Relaxed structures: amorphous SiO2/HfO2 with an oxide layer of 75% Ag and 25% Ba

Each slab has the added oxide between SiO2 below and HfO2 above. Learned potentials melted, quenched and relaxed it. DFT then relaxed only its middle, for up to 12 steps.

A slab (Ag6Ba2Hf24O101Si24), relaxed in r2SCAN:
157
Lattice="10.5 0 0 0 10.5 0 0 0 29" pbc="T T F"
O 4.016 4.548 5.411
O 1.372 5.433 5.53
O 9.2 5.596 5.483
O 5.059 8.904 5.492
O 6.581 5.103 5.617
O 3.246 7.139 5.59
O 7.426 7.683 5.656
O 7.062 10.428 5.729
O 5.934 2.507 5.775
O 8.515 2.015 5.878
O 2.529 9.743 5.869
Si 2.9 5.617 5.998
O 0.161 3.307 6.051
Si 5.436 4.038 6.082
Si 7.759 6.128 6.065
O 0.315 0.647 6.181
Si 0.003 4.905 6.204
Si 3.629 8.592 6.162
Si 6.535 8.962 6.158
Si 7.073 1.446 6.308
Si 9.963 1.967 6.581
Si 1.467 10.311 6.954
O 2.956 5.472 7.623
O 5.168 4.098 7.697
O 7.894 6.068 7.676
O 0.84 8.974 7.672
O 10.377 5.223 7.803
O 3.792 8.636 7.798
O 6.391 8.9 7.797
O 7.075 1.338 7.927
O 2.117 0.875 8.027
O 9.82 1.981 8.201
O 5.305 6.587 8.157
Si 4.356 5.309 8.422
O 4.625 1.343 8.506
Si 5.158 8.145 8.539
Si 9.157 5.873 8.656
Si 8.525 0.976 8.848
O 9.249 10.019 8.878
Si 10.354 8.807 8.961
O 9.625 7.381 9.089
Si 3.178 1.118 9.19
Si 5.999 1.763 9.663
O 6.619 3.298 9.662
O 8.778 4.963 9.887
O 4.164 5.037 9.985
O 3.162 10.229 10.029
O 7.496 0.996 10.119
O 2.454 2.238 10.119
O 5.043 8.306 10.144
O 0.793 8.883 10.296
Si 7.566 4.189 10.633
O 5.102 1.673 11.032
Si 2.039 9.642 10.99
O 6.585 5.363 11.193
Si 4.971 5.203 11.396
Si 1.815 2.017 11.6
O 1.318 0.408 11.743
O 8.347 3.288 11.708
Si 4.578 8.145 11.716
O 0.53 2.952 11.765
O 2.933 8.622 11.918
O 4.424 6.562 12.068
O 4.738 3.955 12.341
Si 4.638 2.325 12.503
Si 9.716 3.477 12.605
O 3.003 2.122 12.657
O 5.51 8.87 12.756
Ag 9.925 7.092 12.944
O 9.807 4.972 13.141
Ag 10.365 9.896 13.247
O 5.396 1.776 13.742
O 9.529 2.483 13.845
Ag 1.979 8.11 13.851
Ag 6.802 7.758 13.977
O 9.058 0.066 14.802
Ba 6.411 0.115 15.178
Si 9.471 1.577 15.222
Ag 9.705 8.153 15.376
Ba 8.571 4.805 15.553
O 7.782 7.35 15.725
O 1.253 7.965 15.752
O 0.464 1.786 15.857
O 8.132 2.18 15.95
Ag 1.512 10.24 15.875
O 9.668 6.274 17.537
O 2.694 1.009 17.584
O 6.054 1.024 17.614
O 6.061 6.286 17.647
O 6.065 8.802 17.635
O 2.655 3.481 17.724
O 6.097 3.512 17.715
O 9.615 3.574 17.686
O 2.693 6.293 17.658
O 2.736 8.783 17.743
O 9.616 8.773 17.681
O 9.569 1.051 17.847
Hf 0.873 2.19 17.946
Hf 0.947 7.476 17.94
Hf 7.826 7.488 17.908
Hf 4.356 2.24 18.108
Hf 7.848 2.19 18.061
Hf 4.378 7.431 18.128
Hf 2.61 4.871 19.19
Hf 6.139 4.886 19.2
Hf 9.658 4.904 19.193
Hf 2.634 10.14 19.222
Hf 6.106 10.11 19.21
Hf 9.608 10.105 19.229
O 7.893 6.009 19.334
O 0.922 0.748 19.408
O 0.889 6.024 19.395
O 7.793 0.728 19.497
O 4.368 0.776 19.505
O 4.377 5.995 19.535
O 0.864 3.485 19.63
O 0.892 8.716 19.616
O 7.837 8.709 19.613
O 4.375 3.479 19.683
O 7.877 3.497 19.664
O 4.411 8.72 19.701
O 2.626 4.621 21.334
O 6.128 4.623 21.334
O 9.626 4.621 21.333
O 2.624 9.874 21.346
O 6.127 9.873 21.344
O 9.624 9.873 21.349
O 2.626 2.093 21.533
O 6.123 2.094 21.534
O 9.624 2.094 21.535
O 2.626 7.347 21.538
O 6.124 7.346 21.537
O 9.625 7.346 21.539
Hf 0.875 3.208 21.815
Hf 4.375 3.207 21.817
Hf 7.874 3.208 21.816
Hf 0.875 8.461 21.831
Hf 4.376 8.459 21.828
Hf 7.875 8.46 21.829
Hf 2.625 0.624 22.928
Hf 6.124 0.622 22.927
Hf 9.623 0.626 22.929
Hf 2.625 5.869 22.92
Hf 6.124 5.869 22.92
Hf 9.624 5.868 22.92
O 0.875 1.769 23.345
O 4.373 1.767 23.348
O 7.873 1.769 23.346
O 0.874 4.573 23.29
O 4.376 4.573 23.291
O 7.877 4.574 23.29
O 0.875 7.014 23.349
O 7.873 7.014 23.349
O 0.876 9.828 23.305
O 4.379 9.825 23.302
O 7.873 9.827 23.305
O 4.373 7.013 23.35

A slab (Ag6Ba2Hf24O101Si24), relaxed in r2SCAN:
157
Lattice="10.5 0 0 0 10.5 0 0 0 29" pbc="T T F"
O 6.726 3.791 5.201
O 4.233 2.712 5.271
O 1.91 1.123 5.66
O 9.252 4.657 5.697
Si 5.255 3.833 5.886
O 4.84 5.424 5.864
O 0.233 6.815 6.014
O 0.331 9.541 6.036
Si 3.357 1.663 6.187
Si 7.985 3.82 6.229
O 4.16 0.255 6.415
O 8.288 2.269 6.547
O 8.543 8.26 6.489
Si 10.164 8.204 6.649
Si 10.364 5.351 6.652
Si 1.011 0.326 6.762
O 1.026 4.237 6.795
O 6.202 9.382 6.888
O 4.175 7.852 7.021
Si 4.406 6.244 7.23
Si 4.647 9.438 7.268
O 10.489 1.35 7.467
O 2.946 2.609 7.468
O 5.408 3.419 7.482
Si 7.622 9.087 7.542
O 7.623 4.59 7.619
O 3.037 5.492 7.621
Si 8.918 1.454 7.785
Si 2.288 4.052 7.796
O 8.337 10.475 7.879
O 1.908 10.267 7.986
O 9.9 5.67 8.184
O 10.433 8.205 8.263
O 5.475 5.844 8.439
Si 6.268 4.406 8.472
O 4.267 9.809 8.809
O 7.386 8.302 8.927
O 8.599 2.178 9.183
Si 10.288 6.881 9.19
O 1.626 3.737 9.287
Si 2.746 9.796 9.312
O 6.434 3.792 9.93
O 2.574 8.299 9.967
O 0.946 6.334 10.105
O 9.269 7.516 10.328
Si 8.225 8.769 10.295
O 8.846 10.316 10.518
O 2.738 0.288 10.597
Si 8.969 1.494 10.613
Si 1.197 3.194 10.765
O 0.033 1.996 10.871
O 4.789 7.534 11.367
Si 3.178 7.715 11.393
O 2.593 2.872 11.498
Si 6.61 3.308 11.493
O 7.817 2.129 11.579
O 7.27 8.531 11.561
O 0.59 4.394 11.695
Si 0.997 5.965 11.692
O 5.115 10.054 11.798
O 5.19 2.61 11.921
O 2.569 6.338 11.948
Si 3.526 10.369 11.975
Si 5.769 8.587 12.136
O 6.941 4.554 12.403
Ag 8.49 5.969 12.353
O 2.859 8.95 12.464
Si 3.721 2.586 12.607
O 0.084 6.814 12.682
O 3.376 1.028 13.066
O 5.906 8.33 13.712
O 3.564 3.452 13.935
Ag 10.053 6.2 14.615
Ag 7.327 4.748 14.705
Ag 7.676 7.816 14.841
O 5.944 3.041 15.024
Ag 4.335 8.354 15.07
Ag 9.754 3.29 15.286
Si 4.391 3.284 15.366
Ba 6.889 0.738 15.524
Ba 0.841 10.003 15.509
O 9.24 8.621 16.01
O 9.421 1.356 16.085
O 3.92 1.895 16.14
O 9.013 5.194 16.084
O 3.957 4.588 16.237
O 2.928 8.676 16.498
O 7.73 6.853 17.842
O 5.331 10.315 17.845
O 0.039 3.427 17.934
O 7.957 10.416 17.869
O 5.42 3.304 18.041
O 8.055 3.251 17.954
O 10.332 6.855 17.999
Hf 9.009 8.539 17.992
O 0.033 10.183 17.962
Hf 4.189 1.603 18.114
Hf 9.279 1.587 18.109
Hf 9.016 5.137 18.075
O 4.828 6.86 18.094
Hf 4.064 4.895 18.206
Hf 3.924 8.773 18.188
O 2.832 0.194 18.598
O 2.944 3.031 18.763
O 2.27 5.387 19.013
O 2.343 8.36 19.379
Hf 1.183 3.526 19.489
Hf 6.448 6.863 19.465
Hf 6.65 10.339 19.517
Hf 6.729 3.285 19.556
Hf 1.026 6.851 19.557
O 7.658 8.572 19.646
Hf 1.182 10.159 19.552
O 7.652 5.128 19.656
O 7.859 1.536 19.782
O 0.249 1.588 19.843
O 5.242 1.533 19.962
O 5.146 5.059 19.989
O 10.368 5.096 20.001
O 10.348 8.589 20.006
O 5.157 8.663 19.984
O 1.091 3.341 21.649
O 6.341 3.344 21.648
O 1.089 6.832 21.65
O 6.34 6.834 21.65
O 1.087 10.333 21.646
O 6.337 10.337 21.645
O 3.814 3.334 21.849
O 9.062 3.336 21.843
O 3.811 6.832 21.849
O 9.062 6.835 21.846
O 3.809 10.33 21.843
O 9.06 10.336 21.837
Hf 4.923 1.582 22.13
Hf 10.175 1.585 22.128
Hf 4.928 5.084 22.136
Hf 10.178 5.085 22.133
Hf 4.923 8.582 22.132
Hf 10.174 8.584 22.129
Hf 2.339 3.332 23.236
Hf 7.589 3.334 23.232
Hf 2.338 6.829 23.237
Hf 7.589 6.834 23.235
Hf 2.337 10.328 23.233
Hf 7.588 10.334 23.228
O 1.041 1.586 23.602
O 6.292 1.588 23.602
O 1.044 5.084 23.61
O 6.295 5.087 23.611
O 1.041 8.581 23.605
O 6.293 8.589 23.603
O 3.482 1.576 23.655
O 8.733 1.582 23.653
O 3.487 5.08 23.662
O 8.737 5.083 23.656
O 3.482 8.582 23.66
O 8.734 8.588 23.654

A slab (Ag6Ba2Hf24O101Si24), relaxed in r2SCAN:
157
Lattice="10.5 0 0 0 10.5 0 0 0 29" pbc="T T F"
O 2.177 1.953 5.047
O 4.917 3.121 5.309
O 10.025 1.533 5.465
O 7.594 2.522 5.561
O 1.139 9.95 5.567
O 7.888 10.375 5.694
Si 1.027 1.058 5.825
Si 3.613 2.255 5.82
O 4.228 0.771 5.994
Si 8.544 1.323 6.11
Si 6.32 3.353 6.146
O 7.317 7.693 6.091
O 6.665 4.953 6.153
O 0.892 7.412 6.306
O 9.104 5.886 6.427
O 3.289 8.769 6.445
O 0.946 4.78 6.648
Si 1.653 8.799 6.614
Si 7.544 6.204 6.734
Si 7.343 9.203 6.694
Si 0.102 6.146 6.955
Si 4.272 9.977 6.963
O 3.107 3.1 7.12
O 5.803 9.532 7.086
O 1.308 1.248 7.431
O 6.145 2.661 7.624
Si 2.081 4.221 7.655
O 8.712 1.345 7.754
O 3.034 5.487 8.011
O 8.376 9.32 7.974
O 1.35 9.315 8.156
O 3.615 0.023 8.348
O 7.179 6.339 8.312
Si 2.012 0.276 8.542
O 10.498 6.438 8.535
Si 8.544 0.18 8.878
O 1.539 3.767 9.099
O 5.045 4.47 9.124
Si 5.594 2.971 9.173
Si 4.032 5.691 9.221
O 4.845 7.061 9.202
Si 6.427 6.902 9.643
O 9.02 4.451 9.736
O 9.842 0.204 9.833
O 7.176 0.448 9.751
O 6.821 8.471 9.863
O 2.008 0.99 9.966
O 4.467 2.039 9.965
Si 9.921 5.809 9.966
O 6.853 3.015 10.124
Si 1.921 4.435 10.537
Si 6.371 9.818 10.507
O 3.119 5.572 10.564
Si 8.2 3.515 10.812
Si 3.125 1.758 10.893
O 9.132 6.866 10.864
O 0.624 5.252 10.969
O 6.529 6.197 11.053
O 8.964 2.154 11.182
Si 9.873 0.857 11.358
O 2.546 3.222 11.383
O 5.391 10.008 11.676
O 0.634 1.481 12.169
O 7.944 4.25 12.209
O 9.356 10.108 12.229
O 3.141 0.906 12.273
Hf 8.134 6.178 12.511
Ag 3.762 6.46 12.739
Ag 5.764 8.364 12.928
Si 1.795 0.945 13.261
Ag 0.504 3.673 13.501
O 9.733 5.558 13.611
O 1.157 9.982 13.643
O 9.856 8.038 13.711
Si 10.022 9.671 13.698
O 1.697 6.646 13.755
O 6.879 6.935 13.889
Si 0.159 6.714 14.31
O 1.975 1.954 14.461
Ag 2.66 4.982 14.782
O 9.16 10.383 14.793
Ag 5.411 5.556 14.876
Ag 3.086 7.649 15.63
Ba 8.963 2.41 15.832
O 0.783 3.922 15.877
O 0.097 6.67 15.895
Ba 7.386 8.918 15.921
O 6.765 4.028 16.046
O 3.926 3.928 16.079
O 0.467 1.212 16.817
O 6.915 1.168 16.756
O 3.809 1.369 16.818
Hf 2.004 2.424 16.755
Hf 5.487 2.573 16.978
Hf 0.408 5.324 17.395
O 5.353 6.729 17.367
O 8.271 7.084 17.394
O 2.269 6.765 17.484
O 9.092 4.491 17.635
Hf 7.279 5.312 17.628
Hf 3.802 5.263 17.809
O 2.063 4.182 18.004
O 5.492 9.633 18.028
O 8.895 9.705 17.985
O 2.009 9.665 18.082
O 5.491 4.205 18.259
Hf 3.719 0.193 18.645
Hf 0.178 0.275 18.59
Hf 7.246 0.335 18.698
O 8.95 1.618 18.846
O 2.037 1.68 18.777
O 5.489 1.687 18.848
Hf 5.474 7.835 19.217
Hf 1.94 7.868 19.225
Hf 8.888 7.852 19.195
O 0.23 6.259 19.275
O 3.775 6.245 19.52
O 7.172 6.206 19.477
O 0.166 8.837 19.54
O 3.738 8.802 19.647
O 7.204 8.869 19.678
O 0.23 3.564 20.338
O 7.263 3.563 20.342
O 3.725 3.553 20.358
O 0.268 0.992 20.562
O 3.728 0.969 20.557
O 7.192 1.04 20.612
Hf 1.973 2.565 20.742
Hf 5.494 2.613 20.794
Hf 8.996 2.556 20.751
O 1.966 7.012 21.189
O 5.467 7.011 21.184
O 8.98 7.008 21.188
Hf 0.237 5.474 21.388
Hf 3.737 5.477 21.386
Hf 7.242 5.475 21.386
O 1.986 4.489 21.885
O 5.487 4.491 21.883
O 8.986 4.485 21.893
O 1.97 9.582 21.866
O 5.476 9.584 21.854
O 8.97 9.578 21.869
Hf 0.216 0.181 22.413
Hf 3.718 0.183 22.403
Hf 7.219 0.183 22.415
O 1.976 1.519 22.568
O 5.475 1.519 22.57
O 8.977 1.515 22.586
Hf 1.973 7.914 22.995
Hf 5.474 7.919 22.99
Hf 8.976 7.911 22.996
O 0.227 6.66 23.133
O 3.727 6.664 23.127
O 7.227 6.666 23.124
O 0.223 9.101 23.715
O 3.729 9.105 23.706
O 7.216 9.104 23.715

A slab (Ag6Ba2Hf24O101Si24), relaxed in r2SCAN:
157
Lattice="10.5 0 0 0 10.5 0 0 0 29" pbc="T T F"
O 7.251 0.693 5.41
O 0.292 7.362 5.441
O 4.544 0.043 5.494
O 9.718 9.804 5.526
O 3.735 7.748 5.636
O 1.915 9.595 5.566
O 5.562 2.706 5.884
O 0.119 4.393 5.859
Si 5.759 1.071 6.048
Si 0.486 8.895 6.011
Si 3.477 9.357 6.016
Si 8.717 0.44 6.142
O 9.642 1.796 6.141
O 4.323 5.068 6.141
Si 0.344 5.976 6.338
Si 3.5 6.407 6.598
Si 5.507 4.121 6.756
O 1.92 6.02 6.815
Si 10.071 3.192 6.853
O 6.832 5.11 6.888
O 9.479 6.137 7.267
O 5.866 0.78 7.644
O 8.721 3.647 7.618
O 0.529 8.757 7.645
O 3.595 9.379 7.645
O 8.28 10.356 7.614
Si 8.234 5.179 7.755
O 4.152 6.838 8.024
O 6.113 8.684 8.03
O 0.654 3.058 8.069
O 5.189 3.599 8.264
Si 6.819 10.139 8.297
Si 4.563 8.34 8.449
O 0.574 0.648 8.641
Si 0.458 9.596 9.017
O 8.087 5.575 9.284
Si 0.545 2.103 9.366
Si 4.784 3.875 9.803
O 9.677 9.163 9.931
O 6.847 10.47 9.915
O 3.568 4.813 10.014
O 1.732 9.193 9.997
O 1.916 2.384 10.135
O 4.389 8.376 10.051
Ag 7.689 2.585 10.313
O 9.835 2.334 10.373
O 4.548 2.361 10.431
O 6.183 4.362 10.559
Si 7.244 5.603 10.657
O 6.591 7.074 10.656
Ba 2.058 6.378 10.995
Si 3.122 2.063 11.113
Si 5.287 7.786 11.306
O 3.006 0.511 11.549
Si 1.946 9.801 11.529
Si 9.675 9.244 11.582
Si 6.825 10.299 11.55
O 8.18 5.336 11.919
Ag 0.01 3.635 11.986
O 5.804 9.155 12.042
O 8.314 9.97 12.049
O 0.429 10.258 11.953
O 4.494 6.762 12.209
O 9.85 7.825 12.294
O 6.438 1.171 12.352
O 2.94 3.042 12.411
O 2.402 8.626 12.5
O 0.637 5.467 12.964
Hf 9.28 6.057 13.423
O 5.479 3.42 13.479
Si 5.888 1.806 13.742
Si 3.855 3.078 13.741
Ag 5.862 5.691 13.948
O 4.286 1.468 14.058
O 7.699 7.235 14.147
Ag 3.648 7.926 14.072
Ag 0.974 8.324 14.274
O 9.092 4.408 14.576
Ag 1.94 5.61 14.79
O 6.739 1.501 15.047
O 3.159 3.74 14.976
O 9.723 9.915 14.96
Hf 8.335 8.502 15.431
O 9.992 7.165 15.555
O 4.813 7.302 15.664
O 10.447 1.857 15.897
O 6.564 9.458 15.918
Si 10.12 0.321 16.247
Ba 2.733 1.533 16.337
Hf 9.542 3.659 16.269
Si 5.265 8.607 16.423
O 4.184 9.781 16.748
Hf 6.813 1.159 17.021
O 0.635 4.946 16.979
O 0.903 10.175 17.03
O 7.861 2.792 17.102
O 8.719 0.151 17.154
O 8.442 5.213 17.267
O 8.285 7.983 17.406
Hf 9.834 6.593 17.532
O 4.819 4.67 17.671
O 4.951 1.531 17.797
O 5.565 8.113 17.991
O 2.624 2.934 18.582
O 9.935 3.161 18.61
Hf 4.69 6.367 18.638
O 10.352 8.152 18.784
O 3.119 8.313 18.832
Hf 4.573 9.876 18.766
Hf 8.058 4.045 18.904
Hf 1.134 4.186 18.873
Hf 1.404 9.419 18.899
Hf 8.601 9.435 18.872
Hf 4.63 3.238 18.964
O 6.686 10.397 18.964
O 10.084 0.121 19.414
O 2.916 0.342 19.35
O 6.558 2.855 19.364
O 2.966 5.556 19.386
O 10.026 5.603 19.38
O 6.463 5.717 19.413
O 1.253 4.313 20.984
O 4.752 4.311 20.982
O 8.249 4.313 20.985
O 1.254 9.563 20.981
O 4.751 9.56 20.983
O 8.25 9.563 20.98
O 1.253 1.59 21.177
O 4.751 1.587 21.177
O 8.251 1.589 21.176
O 1.251 6.838 21.175
O 4.751 6.835 21.177
O 8.251 6.838 21.176
Hf 3.001 0.472 21.468
Hf 6.501 0.472 21.467
Hf 10.001 0.475 21.464
Hf 3 5.722 21.465
Hf 6.5 5.722 21.468
Hf 10 5.723 21.468
Hf 1.253 3.058 22.568
Hf 4.752 3.057 22.566
Hf 8.252 3.058 22.567
Hf 1.252 8.308 22.564
Hf 4.752 8.306 22.566
Hf 8.252 8.308 22.564
O 3.002 4.349 22.939
O 6.499 4.349 22.94
O 10.001 4.351 22.941
O 3.001 9.599 22.94
O 6.502 9.599 22.939
O 10 9.601 22.933
O 3.002 1.908 22.994
O 6.502 1.908 22.993
O 10.001 1.91 22.992
O 3 7.158 22.99
O 6.502 7.158 22.993
O 10.001 7.161 22.992

A slab (Ag6Ba2Hf24O101Si24), relaxed in r2SCAN:
157
Lattice="10.5 0 0 0 10.5 0 0 0 29" pbc="T T F"
O 6.674 5.241 5.422
O 9.338 4.465 5.562
O 5.724 2.921 5.666
O 8.583 6.984 5.651
O 5.652 0.36 5.795
O 0.932 2.723 5.938
O 3.814 4.537 5.877
O 0.122 8.522 5.893
O 7.84 9.416 5.89
O 5.369 8.294 6.042
O 1.144 0.239 6.136
Si 5.435 4.437 6.12
Si 8.158 5.497 6.051
O 3.397 1.702 6.229
O 3.029 6.829 6.258
Si 9.041 8.372 6.307
Si 5.002 1.686 6.412
Si 0.051 3.935 6.516
Si 6.322 9.556 6.456
Si 1.845 1.586 6.639
O 1.177 5.092 6.738
Si 1.333 9.261 6.74
Si 2.759 5.348 6.839
O 2.973 9.179 6.783
Si 4.019 7.942 6.874
O 5.596 4.886 7.683
O 8.157 5.403 7.679
O 9.838 3.473 7.911
O 8.956 8.503 7.929
O 5.412 1.902 7.957
O 6.14 9.698 8.073
O 1.737 1.59 8.258
O 4.577 7.365 8.31
O 0.969 8.95 8.297
O 3.217 5.222 8.422
Si 8.679 4.283 8.729
Si 4.744 5.787 8.736
Si 9.995 9.21 8.942
O 9.903 0.354 8.991
O 7.448 3.324 9.187
Si 6.112 2.418 9.347
Si 0.937 0.956 9.573
Si 6.002 10.027 9.638
O 6.517 1.017 10.047
O 4.451 9.916 10.028
O 5.546 5.836 10.086
O 9.052 4.949 10.18
O 5.115 3.288 10.355
O 9.65 8.506 10.352
O 6.959 8.992 10.406
O 1.87 10.27 10.371
Ag 1.354 4.004 10.535
O 0.664 2.052 10.683
Si 3.237 9.595 11.046
Si 5.406 4.67 11.204
Si 8.234 8.462 11.208
O 1.829 5.874 11.344
O 3.313 7.972 11.289
O 7.941 6.913 11.533
Si 8.269 5.338 11.582
O 6.874 4.538 11.873
Ag 0.295 7.263 12.001
O 4.267 5.34 12.142
Si 3.079 6.534 12.085
O 8.538 9.362 12.492
O 3.495 10.313 12.469
O 9.2 5.069 12.844
Ba 1.412 2.029 13.265
O 2.81 6.917 13.628
Ag 6.924 9.786 13.655
O 4.012 1.961 13.877
Ag 9.992 8.961 13.916
Si 3.917 0.365 13.984
Si 9.684 4.955 14.411
O 0.545 5.822 14.376
O 10.031 3.385 14.57
O 5.258 10.252 14.675
Si 1.746 6.816 14.88
O 2.68 10.437 14.922
O 10.354 0.566 14.981
O 1.088 8.289 15.099
O 8.628 5.402 15.537
Ba 5.843 2.541 15.673
O 2.496 6.133 16.096
Hf 9.97 2.181 16.205
Ag 4.876 8.843 16.243
Hf 1.2 10.182 16.239
O 1.543 2.029 16.414
O 8.07 1.711 16.717
O 4.621 1.172 17.434
O 9.817 3.792 17.563
O 4.407 3.872 17.553
Hf 8.651 5.5 17.615
O 0.908 8.719 17.644
O 10.199 0.616 17.659
O 4.271 7.488 17.706
Hf 2.903 2.276 17.936
Hf 3.259 5.657 17.918
O 9.03 7.366 17.858
O 2.372 0.132 18.009
O 1.933 4.166 18.267
O 6.926 5.024 18.334
Hf 8.271 0.894 18.551
Hf 2.837 8.639 18.632
O 6.884 10.012 18.588
O 1.905 6.793 18.929
Hf 5.316 0.57 19.214
O 6.768 2.129 19.215
Hf 0.01 7.678 19.21
Ag 6.387 7.695 19.226
Hf 5.569 3.909 19.314
Hf 0.312 3.736 19.35
Hf 0.706 0.271 19.456
O 1.568 2.096 19.506
O 9.775 5.601 19.583
O 4.322 5.476 19.717
O 9.489 9.485 19.736
O 9.513 2.099 19.783
O 4.195 2.3 19.766
O 4.274 9.418 19.781
O 1.569 9.113 20.1
O 0.217 0.481 21.438
O 5.465 0.473 21.434
O 0.211 3.99 21.435
O 5.46 3.976 21.429
O 0.219 7.495 21.446
O 5.467 7.471 21.437
O 2.936 0.479 21.631
O 8.186 0.48 21.634
O 2.93 3.979 21.622
O 8.183 3.985 21.629
O 2.937 7.482 21.634
O 8.189 7.484 21.641
Hf 4.047 2.23 21.911
Hf 9.296 2.234 21.915
Hf 4.05 5.728 21.912
Hf 9.301 5.734 21.925
Hf 4.052 9.23 21.917
Hf 9.305 9.234 21.929
Hf 1.463 0.483 23.023
Hf 6.712 0.477 23.022
Hf 1.462 3.983 23.018
Hf 6.708 3.978 23.017
Hf 1.468 7.484 23.029
Hf 6.714 7.477 23.025
O 0.162 2.241 23.389
O 2.606 2.233 23.441
O 5.411 2.229 23.388
O 7.853 2.231 23.44
O 0.17 5.738 23.399
O 2.612 5.729 23.44
O 5.415 5.722 23.391
O 7.858 5.727 23.45
O 0.168 9.242 23.41
O 2.612 9.234 23.446
O 5.417 9.226 23.395
O 7.858 9.231 23.452

A slab (Ag6Ba2Hf24O101Si24), relaxed in r2SCAN:
157
Lattice="10.5 0 0 0 10.5 0 0 0 29" pbc="T T F"
O 9.456 5.36 5.378
O 6.75 5.894 5.399
O 4.896 7.964 5.373
O 4.37 0.25 5.674
O 0.571 7.324 5.674
O 1.628 4.806 5.76
O 4.18 5.397 5.832
O 2.514 9.02 5.775
Si 5.356 6.507 5.993
O 6.089 2.103 6.141
O 3.513 2.834 6.119
Si 0.357 5.767 6.113
Si 4.083 9.208 6.098
O 0.042 10.028 6.128
Si 8.049 5.33 6.205
Si 1.043 8.726 6.335
Si 3.06 4.377 6.433
Si 4.574 1.642 6.492
O 7.927 3.803 6.713
O 8.487 1.21 6.91
Si 7.349 2.369 7.121
Si 9.803 0.37 7.332
O 8.207 6.273 7.525
O 5.62 6.753 7.575
O 0.142 5.611 7.734
O 4.476 9.098 7.679
O 1.114 8.47 7.927
O 0.369 1.413 8.037
O 4.504 1.344 8.097
O 2.906 4.525 8.056
Si 4.758 7.742 8.513
O 9.441 9.755 8.461
Si 9.351 6.058 8.639
O 6.78 2.412 8.657
O 3.315 7.041 8.679
Si 0.017 8.71 9.085
Si 5.582 1.514 9.305
Si 3.216 5.53 9.299
O 9.658 7.38 9.462
Si 0.587 1.709 9.632
O 8.836 4.931 9.716
O 6.123 0.063 9.754
O 0.422 3.306 9.929
O 5.475 8.067 9.928
Ag 6.53 4.947 10.059
O 1.834 5.689 10.145
O 1.988 1.105 10.151
O 4.467 5.134 10.172
O 0.672 9.115 10.463
O 9.939 1.048 10.557
O 5.105 2.265 10.656
Si 5.391 9.478 10.713
Si 9.812 4.123 10.777
O 3.855 9.95 10.902
Si 2.657 0.394 11.455
O 8.844 3.151 11.618
Si 1.468 5.869 11.682
O 10.474 5.199 11.787
O 7.837 0.76 11.928
Si 9.216 1.552 11.918
Si 0.721 8.832 12.066
Si 4.691 2.242 12.229
O 1.451 7.376 12.232
O 6.102 9.39 12.174
O 3.216 1.61 12.365
O 1.759 10.023 12.48
O 2.49 5.049 12.586
O 4.717 3.705 12.858
Si 6.794 0.158 12.983
O 9.916 8.871 12.967
Ag 6.969 5.413 13.141
O 5.674 1.345 13.16
O 10.057 1.414 13.264
Si 3.804 4.902 13.483
O 4.858 6.072 13.808
Ag 9.664 6.95 13.968
Ag 0.107 3.211 14.109
Ag 7.099 8.053 14.376
O 7.391 10.286 14.405
O 0.219 5.103 14.884
O 3.25 4.588 14.995
O 6.63 4.316 15.307
Ag 8.64 4.834 15.344
Ba 10.116 10.291 15.382
Hf 5.074 5.411 15.947
Hf 1.685 5.728 16.118
O 6.453 6.976 16.074
O 0.218 7.407 16.147
Ba 6.607 1.908 16.252
O 3.375 6.888 16.274
O 8.64 0.798 17.271
O 4.729 3.759 17.265
O 1.897 4.169 17.37
O 4.646 1.028 17.592
O 1.714 1.235 17.56
O 8.586 6.013 17.751
Hf 3.224 2.49 17.93
O 5.122 6.086 17.944
Hf 6.872 7.28 17.993
Hf 10.114 7.488 18.036
O 1.547 6.587 18.072
Hf 3.542 7.497 18.225
O 5.372 8.632 18.38
O 8.293 8.616 18.371
O 0.142 9.371 18.418
Hf 8.672 0.052 19.017
O 2.988 9.245 18.964
O 6.909 3.702 19.139
Hf 1.476 0.147 19.187
O 10.311 3.858 19.233
Hf 4.896 10.423 19.201
Hf 1.49 4.91 19.318
Hf 5.168 4.655 19.352
Hf 8.588 4.777 19.388
O 3.284 3.748 19.532
O 6.775 0.632 19.618
O 10.25 1.045 19.825
O 3.285 1.189 19.76
O 6.818 6.237 19.791
O 3.373 6.306 19.808
O 10.246 6.372 19.798
O 1.538 5.107 21.42
O 5.045 5.107 21.422
O 8.538 5.104 21.424
O 1.538 10.356 21.42
O 5.048 10.356 21.421
O 8.539 10.355 21.424
O 1.537 2.38 21.613
O 5.04 2.381 21.615
O 8.537 2.379 21.621
O 1.54 7.631 21.612
O 5.042 7.631 21.616
O 8.54 7.63 21.618
Hf 3.289 1.267 21.904
Hf 6.788 1.264 21.909
Hf 10.287 1.265 21.907
Hf 3.29 6.517 21.904
Hf 6.791 6.514 21.908
Hf 10.289 6.516 21.906
Hf 1.539 3.851 23.002
Hf 5.04 3.851 23.004
Hf 8.538 3.85 23.007
Hf 1.541 9.101 23.003
Hf 5.043 9.101 23.005
Hf 8.541 9.1 23.007
O 3.287 2.703 23.428
O 6.786 2.7 23.434
O 10.29 2.703 23.431
O 3.288 5.143 23.374
O 6.789 5.141 23.381
O 10.287 5.143 23.378
O 6.791 7.95 23.434
O 3.29 7.953 23.429
O 10.292 7.952 23.43
O 3.291 10.393 23.373
O 6.79 10.391 23.383
O 10.29 10.393 23.379
